Relaxed crystal structures

ZrGaGe (I41/amd), relaxed in r2SCAN:
{"group": "I4_1/amd", "origin": 1, "cell": {"a": 3.829, "c": 29.764}, "sites": [["Zr", "8e", 0, 0, 0.1734], ["Ga", "4a", 0, 0, 0], ["Ga", "4b", 0, 0, 0.5], ["Ge", "8e", 0, 0, 0.342]]}
